Relaxed structures from a DFT study of these cases:
- solid Zn(C9H16NO2)2 (C9H16NO2 has SMILES CCOC([O-])=CC(C)=NC(C)C); molecular crystal, 4 formula units per primitive cell
- gaseous Zn(C9H16NO2)2 (C9H16NO2 has SMILES CCOC([O-])=CC(C)=NC(C)C); 4 formula units per primitive cell

They can include metastable forms, forms that only their symmetry keeps from distorting, and reference structures, such as a clean host or a free molecule. Many lattices were held, and may come from another functional.

The crystal (Zn(C9H16NO2)2), relaxed in rev-vdW-DF2 with the lattice free:
{"group": "P2_1/c", "cell": {"a": 7.631, "b": 14.023, "c": 20.659, "beta": 110.24}, "sites": [["C", "4e", 0.0064, 0.6608, 0.38], ["C", "4e", 0.036, 0.5076, 0.7664], ["C", "4e", 0.042, 0.6038, 0.3293], ["C", "4e", 0.0996, 0.0528, 0.3324], ["C", "4e", 0.1275, 0.6061, 0.7802], ["C", "4e", 0.1587, 0.6233, 0.5863], ["C", "4e", 0.1622, 0.1693, 0.1074], ["C", "4e", 0.2103, 0.5941, 0.9992], ["C", "4e", 0.231, 0.6182, 0.3222], ["C", "4e", 0.2777, 0.5983, 0.0772], ["C", "4e", 0.2807, 0.1889, 0.48], ["C", "4e", 0.3286, 0.2494, 0.0437], ["C", "4e", 0.3338, 0.228, 0.7799], ["C", "4e", 0.3388, 0.1023, 0.6961], ["C", "4e", 0.3692, 0.013, 0.6715], ["C", "4e", 0.3717, 0.6327, 0.6153], ["C", "4e", 0.4174, 0.1366, 0.7648], ["C", "4e", 0.4599, 0.5821, 0.5682], ["H", "4e", 0.0371, 0.1246, 0.3229], ["H", "4e", 0.0584, 0.0186, 0.3729], ["H", "4e", 0.0658, 0.5678, 0.9773], ["H", "4e", 0.0829, 0.6505, 0.7332], ["H", "4e", 0.0871, 0.6432, 0.8199], ["H", "4e", 0.0949, 0.6581, 0.6206], ["H", "4e", 0.102, 0.6568, 0.5351], ["H", "4e", 0.115, 0.5477, 0.5806], ["H", "4e", 0.1159, 0.0185, 0.7492], ["H", "4e", 0.119, 0.7073, 0.4107], ["H", "4e", 0.1785, 0.2245, 0.4353], ["H", "4e", 0.1898, 0.646, 0.0957], ["H", "4e", 0.2124, 0.6664, 0.9787], ["H", "4e", 0.2132, 0.2497, 0.7352], ["H", "4e", 0.2188, 0.6434, 0.2703], ["H", "4e", 0.2225, 0.1201, 0.4884], ["H", "4e", 0.2327, 0.1464, 0.6594], ["H", "4e", 0.2528, 0.0611, 0.3511], ["H", "4e", 0.2815, 0.6014, 0.799], ["H", "4e", 0.2864, 0.2192, 0.8243], ["H", "4e", 0.3018, 0.5482, 0.9814], ["H", "4e", 0.3114, 0.5513, 0.3307], ["H", "4e", 0.3139, 0.6707, 0.3597], ["H", "4e", 0.3845, 0.1795, 0.0362], ["H", "4e", 0.3871, 0.0914, 0.9132], ["H", "4e", 0.4015, 0.6105, 0.5152], ["H", "4e", 0.4053, 0.7093, 0.6167], ["H", "4e", 0.4077, 0.1747, 0.4678], ["H", "4e", 0.4227, 0.624, 0.0988], ["H", "4e", 0.4294, 0.5051, 0.5662], ["H", "4e", 0.4315, 0.2159, 0.589], ["H", "4e", 0.4359, 0.2131, 0.2923], ["N", "4e", 0.0793, 0.0419, 0.2109], ["N", "4e", 0.4448, 0.5935, 0.6858], ["O", "4e", 0.1571, 0.2351, 0.0579], ["O", "4e", 0.2679, 0.503, 0.1031], ["O", "4e", 0.3158, 0.1252, 0.1364], ["O", "4e", 0.4756, 0.5541, 0.2049], ["Zn", "4e", 0.3269, 0.0227, 0.2043]]}

A free molecule (18 C, 32 H, 2 N, 4 O and 1 Zn atoms), relaxed in rev-vdW-DF2:
57
pbc="F F F"
H 0.01 -0.375 -4.26
H -0.007 0.429 4.255
H 2.967 -1.674 -3.275
H 1.634 -1.776 -4.449
H 1.787 -2.994 -3.16
H -3.076 -0.764 3.505
H -1.748 -0.763 4.688
H -2.019 -2.181 3.648
H -3.877 3.723 -3.888
H -3.721 2.193 -4.792
H -2.438 3.428 -4.9
H 4.224 4.025 3.157
H 3.941 2.711 4.33
H 2.773 4.052 4.195
H 1.628 -1.633 1.498
H 2.738 -2.991 1.202
H 1.04 -3.095 0.662
H 3.822 -0.459 -1.379
H 4.365 -1.401 0.038
H 3.227 -0.033 0.244
H -1.316 -3.06 -0.081
H -1.779 -1.733 -1.18
H -3.002 -2.908 -0.646
H -3.836 0.147 1.409
H -4.472 -0.991 0.187
H -3.22 0.209 -0.26
H -1.906 3.086 -2.45
H -3.188 1.857 -2.343
H 2.192 3.308 1.847
H 3.359 1.972 1.982
H 2.612 -2.659 -1.226
H -2.827 -2.141 1.679
O -1.557 1.34 -3.539
O 1.699 1.833 3.239
O -0.964 0.975 -1.388
O 1.058 1.127 1.19
C -0.806 0.668 -2.616
C 0.884 1.071 2.452
C 0.059 -0.288 -3.176
C -0.058 0.316 3.173
C 1.022 -1.07 -2.502
C -1.092 -0.489 2.649
N 1.182 -1.098 -1.18
N -1.265 -0.749 1.355
C 1.901 -1.924 -3.396
C -2.036 -1.08 3.679
C -3.166 2.955 -4.225
C 3.451 3.399 3.626
C 1.901 -2.419 0.773
C 3.507 -0.874 -0.41
C -2.114 -2.342 -0.324
C -3.567 -0.468 0.536
C -2.472 2.339 -3.03
C 2.695 2.635 2.56
C 2.311 -1.821 -0.574
C -2.458 -1.47 0.884
Zn -0.003 -0.073 0.007

A free molecule (18 C, 32 H, 2 N, 4 O and 1 Zn atoms), relaxed in rev-vdW-DF2:
57
pbc="F F F"
H 0.31 0.053 -4.264
H -0.309 -0.047 4.264
H 2.76 -2.036 -3.244
H 1.552 -1.69 -4.502
H 1.286 -3.018 -3.347
H -3.485 -0.371 3.163
H -2.31 -0.827 4.418
H -2.799 -2.007 3.178
H -2.498 4.934 -3.696
H -2.632 3.498 -4.748
H -1.089 4.387 -4.644
H 4.736 2.5 3.945
H 4.036 1.167 4.904
H 3.242 2.764 4.883
H 1.048 -2.099 1.41
H 1.815 -3.657 1.032
H 0.201 -3.278 0.373
H 3.881 -2.424 0.171
H 3.097 -0.839 0.455
H 3.718 -1.247 -1.163
H -1.968 -2.593 -0.57
H -2.005 -1.082 -1.517
H -3.512 -1.978 -1.221
H -3.038 1.038 -0.448
H -3.81 0.941 1.153
H -4.571 0.134 -0.248
H -0.864 3.709 -2.216
H -2.405 2.826 -2.32
H 2.725 2.473 2.424
H 3.522 0.883 2.444
H 2 -3.074 -1.343
H -3.389 -1.537 1.188
O -0.848 2.034 -3.461
O 1.765 1.012 3.563
O -0.552 1.342 -1.329
O 1.176 0.73 1.399
C -0.366 1.116 -2.571
C 0.874 0.569 2.628
C 0.285 0.028 -3.176
C -0.281 -0.015 3.177
C 0.965 -1.029 -2.533
C -1.419 -0.48 2.482
N 0.996 -1.215 -1.214
N -1.523 -0.536 1.156
C 1.681 -1.995 -3.458
C -2.566 -0.945 3.359
C -1.963 4.048 -4.069
C 3.794 2.035 4.273
C 1.186 -2.854 0.619
C 3.223 -1.658 -0.27
C -2.552 -1.682 -0.771
C -3.607 0.381 0.227
C -1.54 3.178 -2.906
C 2.983 1.616 3.066
C 1.852 -2.253 -0.621
C -2.799 -0.891 0.515
Zn -0.011 -0.037 -0.001
